Relaxed structures from a DFT study of NH adsorbed on TiN(111), with a full layer of NH in the places of the next N

They can include metastable forms and reference structures, such as a clean host or a free molecule. Learned potentials proposed many of the starting structures, and made any amorphous part.

A slab (H13N49O12Ti48), relaxed in rev-vdW-DF2 with the first 48 atoms held:
122
Lattice="10.362 0 0 -5.181 8.9737 0 0 0 27.0378" pbc="T T F"
O 1.727 0 5.007
O 6.908 0 5.007
O -0.863 1.496 5.007
O 4.317 1.496 5.007
O 1.727 2.991 5.007
O 6.908 2.991 5.007
O -0.863 4.487 5.007
O 4.317 4.487 5.007
O -3.454 5.982 5.007
O 1.727 5.982 5.007
O -0.863 7.479 5.007
O 4.317 7.479 5.007
Ti 3.454 0 5.958
Ti 8.635 0 5.958
Ti 0.863 1.496 5.958
Ti 6.045 1.496 5.958
Ti -1.727 2.991 5.958
Ti 3.454 2.991 5.958
Ti 0.863 4.487 5.958
Ti 6.045 4.487 5.958
Ti -1.727 5.982 5.958
Ti 3.454 5.982 5.958
Ti -4.317 7.479 5.958
Ti 0.863 7.479 5.958
N 0 0 7.18
N 5.181 0 7.18
N 2.591 1.496 7.18
N 7.772 1.496 7.18
N 0 2.991 7.18
N 5.181 2.991 7.18
N -2.591 4.487 7.18
N 2.591 4.487 7.18
N 0 5.982 7.18
N 5.181 5.982 7.18
N -2.591 7.479 7.18
N 2.591 7.479 7.18
Ti 1.727 0 8.401
Ti 6.908 0 8.401
Ti -0.863 1.496 8.401
Ti 4.317 1.496 8.401
Ti 1.727 2.991 8.401
Ti 6.908 2.991 8.401
Ti -0.863 4.487 8.401
Ti 4.317 4.487 8.401
Ti -3.454 5.982 8.401
Ti 1.727 5.982 8.401
Ti -0.863 7.479 8.401
Ti 4.317 7.479 8.401
N 0.864 1.488 9.624
N 6.045 1.497 9.62
N -1.721 2.982 9.611
N 3.461 3.004 9.611
N 0.864 4.489 9.62
N 6.045 4.496 9.625
N -1.733 5.989 9.624
N 3.461 5.988 9.625
N -4.316 7.48 9.627
N 0.853 7.479 9.611
N -1.734 8.97 9.624
N 3.463 8.972 9.624
Ti 2.612 1.534 10.817
Ti 7.783 1.492 10.84
Ti 0.002 2.982 10.838
Ti 5.183 3.005 10.839
Ti -2.569 4.456 10.816
Ti 2.602 4.495 10.839
Ti -0.009 5.991 10.84
Ti 2.554 7.481 10.816
Ti -0.009 8.971 10.838
Ti 5.205 6.024 10.897
Ti -2.63 7.482 10.894
Ti -5.158 8.942 10.894
N 1.743 0.027 12.054
N -0.859 1.492 12.059
N 4.313 1.495 12.055
N 1.729 2.987 12.055
N 6.91 3.001 12.054
N -0.868 4.492 12.055
N 4.322 4.495 12.059
N -3.437 5.958 12.052
N 1.734 5.989 12.054
N -0.869 7.48 12.059
N 4.288 7.481 12.052
N 1.734 8.972 12.055
Ti 0.877 1.456 13.272
Ti 6.049 1.5 13.283
Ti -1.721 2.992 13.307
Ti 3.459 3.001 13.311
Ti 0.864 4.492 13.283
Ti 6.058 4.536 13.275
Ti -1.769 6.003 13.273
Ti 3.489 6.019 13.274
Ti 0.861 7.484 13.307
Ti 3.492 8.947 13.273
Ti -1.768 8.966 13.273
N 5.196 0.011 14.353
N 2.596 1.506 14.365
N 7.761 1.506 14.352
N 0.002 3.009 14.353
N 5.182 2.981 14.352
N -2.586 4.484 14.364
N 2.581 4.482 14.352
N 0.014 5.979 14.352
N 2.585 7.48 14.364
N -0.087 0.159 14.533
N 5.094 5.833 14.53
N -2.41 7.482 14.533
Ti -4.315 7.483 15.129
H 5.172 0.055 15.375
H -0.373 0.651 15.386
H 2.568 1.457 15.387
H 7.724 1.456 15.375
H 0.052 3.009 15.375
H 5.235 2.966 15.375
H 2.539 4.52 15.375
H 7.749 4.52 15.387
H 4.809 5.337 15.382
H -0.011 5.922 15.375
H -1.84 7.48 15.386
H 2.632 7.476 15.387
N -4.315 7.482 16.848
H -4.315 7.48 17.867

A slab (H13N49O12Ti48), relaxed in vdW-DF2 with the first 48 atoms held:
122
Lattice="10.6041 0 0 -5.3021 9.1834 0 0 0 27.6696" pbc="T T F"
O 1.768 0 5.124
O 7.069 0 5.124
O -0.883 1.531 5.124
O 4.418 1.531 5.124
O 1.768 3.061 5.124
O 7.069 3.061 5.124
O -0.883 4.592 5.124
O 4.418 4.592 5.124
O -3.535 6.122 5.124
O 1.768 6.122 5.124
O -0.883 7.653 5.124
O 4.418 7.653 5.124
Ti 3.534 0 6.098
Ti 8.837 0 6.098
Ti 0.883 1.531 6.098
Ti 6.186 1.531 6.098
Ti -1.768 3.061 6.098
Ti 3.534 3.061 6.098
Ti 0.883 4.592 6.098
Ti 6.186 4.592 6.098
Ti -1.768 6.122 6.098
Ti 3.534 6.122 6.098
Ti -4.418 7.653 6.098
Ti 0.883 7.653 6.098
N 0 0 7.348
N 5.302 0 7.348
N 2.651 1.531 7.348
N 7.953 1.531 7.348
N 0 3.061 7.348
N 5.302 3.061 7.348
N -2.651 4.592 7.348
N 2.651 4.592 7.348
N 0 6.122 7.348
N 5.302 6.122 7.348
N -2.651 7.653 7.348
N 2.651 7.653 7.348
Ti 1.768 0 8.597
Ti 7.069 0 8.597
Ti -0.883 1.531 8.597
Ti 4.418 1.531 8.597
Ti 1.768 3.061 8.597
Ti 7.069 3.061 8.597
Ti -0.883 4.592 8.597
Ti 4.418 4.592 8.597
Ti -3.535 6.122 8.597
Ti 1.768 6.122 8.597
Ti -0.883 7.653 8.597
Ti 4.418 7.653 8.597
N 0.885 1.522 9.848
N 6.186 1.532 9.845
N -1.76 3.05 9.834
N 3.543 3.075 9.834
N 0.884 4.593 9.845
N 6.188 4.6 9.848
N -1.774 6.127 9.847
N 3.541 6.128 9.848
N 0.87 7.654 9.834
N -1.775 9.181 9.848
N 3.542 9.18 9.847
N -4.418 7.654 9.851
Ti 7.97 1.522 11.092
Ti 2.68 1.581 11.065
Ti 0.003 3.044 11.09
Ti 5.305 3.082 11.091
Ti -2.624 4.548 11.064
Ti 2.667 4.604 11.091
Ti -0.016 6.132 11.092
Ti 2.6 7.654 11.064
Ti -0.016 9.178 11.09
Ti 5.333 6.175 11.166
Ti -2.705 7.656 11.163
Ti -5.272 9.138 11.163
N 1.792 0.042 12.324
N -0.878 1.524 12.339
N 4.414 1.532 12.33
N 1.771 3.058 12.33
N 7.074 3.067 12.33
N -0.888 4.593 12.331
N 4.424 4.601 12.338
N -3.51 6.083 12.323
N 1.77 6.129 12.33
N -0.892 7.654 12.339
N 4.372 7.655 12.324
N 1.77 9.18 12.331
Ti 0.897 1.476 13.582
Ti 6.19 1.534 13.598
Ti -1.762 3.062 13.633
Ti 3.539 3.069 13.637
Ti 0.883 4.597 13.598
Ti 6.199 4.654 13.585
Ti -1.823 6.148 13.584
Ti 3.581 6.165 13.584
Ti 0.881 7.658 13.634
Ti 3.585 9.149 13.583
Ti -1.821 9.168 13.582
N 5.316 0.009 14.663
N 2.657 1.541 14.678
N 7.942 1.54 14.663
N 5.302 3.05 14.663
N 0.001 3.077 14.663
N -2.646 4.586 14.678
N 2.641 4.586 14.663
N 0.013 6.118 14.663
N 2.644 7.654 14.678
N -0.079 0.143 14.861
N 5.223 5.986 14.86
N -2.488 7.656 14.862
Ti -4.417 7.657 15.516
H 5.288 0.056 15.681
H -0.368 0.642 15.704
H 2.636 1.505 15.696
H 7.911 1.488 15.681
H 5.358 3.043 15.681
H 0.056 3.075 15.681
H 2.605 4.63 15.681
H 7.939 4.614 15.697
H 4.934 5.485 15.701
H -0.016 6.065 15.681
H -1.91 7.655 15.704
H 2.679 7.652 15.697
N -4.416 7.656 17.252
H -4.412 7.662 18.267

A slab (H13N49O12Ti48), relaxed in RPBE with the first 48 atoms held:
122
Lattice="10.4686 0 0 -5.2343 9.066 0 0 0 27.3159" pbc="T T F"
O 1.745 0 5.059
O 6.979 0 5.059
O -0.872 1.512 5.059
O 4.361 1.512 5.059
O 1.745 3.022 5.059
O 6.979 3.022 5.059
O -0.872 4.533 5.059
O 4.361 4.533 5.059
O -3.489 6.044 5.059
O 1.745 6.044 5.059
O -0.872 7.555 5.059
O 4.361 7.555 5.059
Ti 3.489 0 6.02
Ti 8.724 0 6.02
Ti 0.872 1.512 6.02
Ti 6.107 1.512 6.02
Ti -1.745 3.022 6.02
Ti 3.489 3.022 6.02
Ti 0.872 4.533 6.02
Ti 6.107 4.533 6.02
Ti -1.745 6.044 6.02
Ti 3.489 6.044 6.02
Ti -4.361 7.555 6.02
Ti 0.872 7.555 6.02
N 0 0 7.254
N 5.234 0 7.254
N 2.617 1.512 7.254
N 7.852 1.512 7.254
N 0 3.022 7.254
N 5.234 3.022 7.254
N -2.617 4.533 7.254
N 2.617 4.533 7.254
N 0 6.044 7.254
N 5.234 6.044 7.254
N -2.617 7.555 7.254
N 2.617 7.555 7.254
Ti 1.745 0 8.487
Ti 6.979 0 8.487
Ti -0.872 1.512 8.487
Ti 4.361 1.512 8.487
Ti 1.745 3.022 8.487
Ti 6.979 3.022 8.487
Ti -0.872 4.533 8.487
Ti 4.361 4.533 8.487
Ti -3.489 6.044 8.487
Ti 1.745 6.044 8.487
Ti -0.872 7.555 8.487
Ti 4.361 7.555 8.487
N 0.874 1.503 9.724
N 6.107 1.512 9.72
N -1.738 3.012 9.71
N 3.497 3.035 9.71
N 0.873 4.534 9.72
N 6.108 4.541 9.724
N -1.751 6.05 9.724
N 3.496 6.05 9.724
N -4.361 7.556 9.728
N 0.861 7.556 9.71
N -1.752 9.063 9.724
N 3.497 9.063 9.723
Ti 2.641 1.552 10.929
Ti -2.594 4.498 10.928
Ti 2.576 7.557 10.928
Ti 7.865 1.505 10.953
Ti 0.002 3.009 10.951
Ti 5.237 3.038 10.952
Ti 2.63 4.543 10.952
Ti -0.012 6.053 10.953
Ti 5.26 6.088 11.015
Ti -2.66 7.559 11.012
Ti -5.21 9.031 11.012
Ti -0.012 9.062 10.951
N 1.763 0.031 12.176
N -0.867 1.505 12.185
N 4.357 1.511 12.178
N 1.747 3.018 12.178
N 6.981 3.031 12.178
N -0.877 4.538 12.179
N 4.368 4.543 12.185
N -3.47 6.016 12.175
N 1.751 6.051 12.178
N -0.88 7.557 12.185
N 4.328 7.558 12.175
N 1.751 9.064 12.179
Ti 0.886 1.468 13.412
Ti 6.111 1.515 13.422
Ti -1.738 3.023 13.447
Ti 0.873 4.539 13.422
Ti 6.121 4.586 13.414
Ti -1.791 6.066 13.413
Ti 3.528 6.083 13.414
Ti 0.87 7.561 13.448
Ti 3.531 9.037 13.412
Ti -1.789 9.056 13.412
Ti 3.495 3.032 13.451
N 5.25 0.01 14.493
N 2.623 1.521 14.506
N 7.84 1.523 14.493
N 0 3.041 14.494
N 5.233 3.01 14.493
N -2.612 4.529 14.505
N 2.606 4.526 14.493
N 0.016 6.04 14.493
N 2.611 7.557 14.505
N -0.083 0.15 14.688
N 5.152 5.902 14.686
N -2.446 7.559 14.689
Ti -4.36 7.559 15.33
H 5.23 0.054 15.513
H -0.376 0.656 15.528
H 2.6 1.481 15.526
H 7.804 1.475 15.513
H 0.05 3.043 15.513
H 5.285 2.996 15.513
H 2.567 4.563 15.513
H 7.833 4.559 15.525
H 4.859 5.394 15.525
H -0.007 5.985 15.513
H -1.861 7.557 15.528
H 2.65 7.552 15.526
N -4.36 7.557 17.053
H -4.359 7.558 18.073
